Relaxed structures: Ti2Al

Films of Ti2Al with (10-10) faces were cut to different thicknesses. Each has the bulk's composition, and bare surfaces. The in-plane lattice was held at the bulk's, and all atoms relaxed.

The (10-10) surface of Ti2Al (P63/mmc), 3.9 Å film, relaxed in r2SCAN:
6
Lattice="4.543 0 0 0 5.5238 0 0 0 15.6083" pbc="T T F"
Ti 0 1.381 6.487
Al 0 4.143 6.542
Ti 2.272 0 7.804
Ti 2.272 2.762 7.804
Al 0 1.381 9.066
Ti 0 4.143 9.121

The (10-10) surface of Ti2Al (P63/mmc), 3.9 Å film, relaxed in PBEsol:
6
Lattice="4.5177 0 0 0 5.4629 0 0 0 15.6083" pbc="T T F"
Al 0 4.097 6.432
Ti 0 1.366 6.634
Ti 2.259 0 7.804
Ti 2.259 2.731 7.804
Ti 0 4.097 8.974
Al 0 1.366 9.177

The (10-10) surface of Ti2Al (P63/mmc), 3.9 Å film, relaxed in r2SCAN+rVV10:
6
Lattice="4.5343 0 0 0 5.5104 0 0 0 15.6083" pbc="T T F"
Ti 0 1.378 6.488
Al 0 4.133 6.54
Ti 2.267 0 7.804
Ti 2.267 2.755 7.804
Al 0 1.378 9.068
Ti 0 4.133 9.12

The (10-10) surface of Ti2Al (P63/mmc), 7.8 Å film, relaxed in r2SCAN:
12
Lattice="4.543 0 0 0 5.5238 0 0 0 19.5207" pbc="T T F"
Al 0 4.143 6.42
Ti 0 1.381 6.498
Ti 2.272 0.091 7.865
Ti 2.272 2.671 7.865
Ti 0 4.143 9.011
Al 0 1.381 9.107
Al 2.272 4.143 10.413
Ti 2.272 1.381 10.51
Ti 0 2.853 11.656
Ti 0 5.433 11.656
Ti 2.272 4.143 13.022
Al 2.272 1.381 13.101

The (10-10) surface of Ti2Al (P63/mmc), 7.8 Å film, relaxed in PBEsol:
12
Lattice="4.5177 0 0 0 5.4629 0 0 0 19.5207" pbc="T T F"
Ti 0 1.366 6.526
Al 0 4.097 6.46
Ti 2.259 0.073 7.833
Ti 2.259 2.658 7.833
Ti 0 4.097 9.037
Al 0 1.366 9.116
Al 2.259 4.097 10.404
Ti 2.259 1.366 10.484
Ti 0 2.805 11.688
Ti 0 5.39 11.688
Ti 2.259 4.097 12.995
Al 2.259 1.366 13.06

The (10-10) surface of Ti2Al (P63/mmc), 7.8 Å film, relaxed in r2SCAN+rVV10:
12
Lattice="4.5343 0 0 0 5.5104 0 0 0 19.5207" pbc="T T F"
Al 0 4.133 6.421
Ti 0 1.378 6.501
Ti 2.267 0.089 7.867
Ti 2.267 2.666 7.867
Ti 0 4.133 9.01
Al 0 1.378 9.109
Al 2.267 4.133 10.411
Ti 2.267 1.378 10.511
Ti 0 2.845 11.654
Ti 0 5.421 11.654
Ti 2.267 4.133 13.019
Al 2.267 1.378 13.1

The (10-10) surface of Ti2Al (P63/mmc), 11.7 Å film, relaxed in r2SCAN:
18
Lattice="4.543 0 0 0 5.5238 0 0 0 23.4331" pbc="T T F"
Al 0 4.143 6.435
Ti 0 1.381 6.454
Ti 2.272 0.081 7.851
Ti 2.272 2.681 7.851
Ti 0 4.143 9.031
Al 0 1.381 9.078
Ti 2.272 1.381 10.423
Al 2.272 4.143 10.403
Ti 0 0 11.717
Ti 0 2.762 11.717
Al 2.272 1.381 13.03
Ti 2.272 4.143 13.01
Ti 0 1.381 14.402
Al 0 4.143 14.355
Ti 2.272 2.843 15.582
Ti 2.272 5.443 15.582
Al 0 1.381 16.998
Ti 0 4.143 16.979

The (10-10) surface of Ti2Al (P63/mmc), 11.7 Å film, relaxed in PBEsol:
18
Lattice="4.5177 0 0 0 5.4629 0 0 0 23.4331" pbc="T T F"
Ti 0 1.366 6.502
Al 0 4.097 6.473
Ti 2.259 0.063 7.836
Ti 2.259 2.668 7.836
Al 0 1.366 9.1
Ti 0 4.097 9.057
Ti 2.259 1.366 10.428
Al 2.259 4.097 10.407
Ti 0 0 11.717
Ti 0 2.731 11.717
Al 2.259 1.366 13.027
Ti 2.259 4.097 13.005
Al 0 4.097 14.333
Ti 0 1.366 14.376
Ti 2.259 2.794 15.598
Ti 2.259 5.4 15.598
Ti 0 4.097 16.932
Al 0 1.366 16.96

The (10-10) surface of Ti2Al (P63/mmc), 11.7 Å film, relaxed in r2SCAN+rVV10:
18
Lattice="4.5343 0 0 0 5.5104 0 0 0 23.4331" pbc="T T F"
Al 0 4.133 6.441
Ti 0 1.378 6.458
Ti 2.267 0.079 7.855
Ti 2.267 2.676 7.855
Ti 0 4.133 9.036
Al 0 1.378 9.081
Ti 2.267 1.378 10.425
Al 2.267 4.133 10.405
Ti 0 0 11.717
Ti 0 2.755 11.717
Al 2.267 1.378 13.028
Ti 2.267 4.133 13.008
Ti 0 1.378 14.397
Al 0 4.133 14.352
Ti 2.267 2.834 15.578
Ti 2.267 5.431 15.578
Al 0 1.378 16.992
Ti 0 4.133 16.975

The (10-10) surface of Ti2Al (P63/mmc), 15.6 Å film, relaxed in r2SCAN:
24
Lattice="4.543 0 0 0 5.5238 0 0 0 27.3455" pbc="T T F"
Ti 0 1.381 6.438
Al 0 4.143 6.42
Ti 2.272 0.079 7.833
Ti 2.272 2.683 7.833
Ti 0 4.143 9.02
Al 0 1.381 9.064
Ti 2.272 1.381 10.405
Al 2.272 4.143 10.394
Ti 0 2.768 11.712
Ti 0 5.518 11.712
Al 2.272 1.381 13.019
Ti 2.272 4.143 13.012
Ti 0 1.381 14.333
Al 0 4.143 14.326
Ti 2.272 0.006 15.633
Ti 2.272 2.756 15.633
Ti 0 4.143 16.94
Al 0 1.381 16.951
Ti 2.272 1.381 18.326
Al 2.272 4.143 18.281
Ti 0 2.841 19.512
Ti 0 5.445 19.512
Al 2.272 1.381 20.925
Ti 2.272 4.143 20.907

The (10-10) surface of Ti2Al (P63/mmc), 15.6 Å film, relaxed in PBEsol:
24
Lattice="4.5177 0 0 0 5.4629 0 0 0 27.3455" pbc="T T F"
Ti 0 1.366 6.505
Al 0 4.097 6.463
Ti 2.259 0.067 7.84
Ti 2.259 2.664 7.84
Ti 0 4.097 9.049
Al 0 1.366 9.102
Ti 2.259 1.366 10.427
Al 2.259 4.097 10.412
Ti 0 2.744 11.722
Ti 0 5.451 11.722
Al 2.259 1.366 13.026
Ti 2.259 4.097 13.02
Ti 0 1.366 14.325
Al 0 4.097 14.319
Ti 2.259 0.012 15.624
Ti 2.259 2.719 15.624
Al 0 1.366 16.933
Ti 0 4.097 16.919
Al 2.259 4.097 18.243
Ti 2.259 1.366 18.296
Ti 0 2.798 19.506
Ti 0 5.396 19.506
Ti 2.259 4.097 20.841
Al 2.259 1.366 20.883

The (10-10) surface of Ti2Al (P63/mmc), 15.6 Å film, relaxed in r2SCAN+rVV10:
24
Lattice="4.5343 0 0 0 5.5104 0 0 0 27.3455" pbc="T T F"
Ti 0 1.378 6.447
Al 0 4.133 6.431
Ti 2.267 0.078 7.842
Ti 2.267 2.677 7.842
Ti 0 4.133 9.029
Al 0 1.378 9.072
Ti 2.267 1.378 10.412
Al 2.267 4.133 10.401
Ti 0 2.761 11.715
Ti 0 5.504 11.715
Al 2.267 1.378 13.021
Ti 2.267 4.133 13.014
Ti 0 1.378 14.332
Al 0 4.133 14.325
Ti 2.267 0.006 15.63
Ti 2.267 2.749 15.63
Al 0 1.378 16.945
Ti 0 4.133 16.934
Ti 2.267 1.378 18.317
Al 2.267 4.133 18.274
Ti 0 2.833 19.504
Ti 0 5.432 19.504
Al 2.267 1.378 20.914
Ti 2.267 4.133 20.899
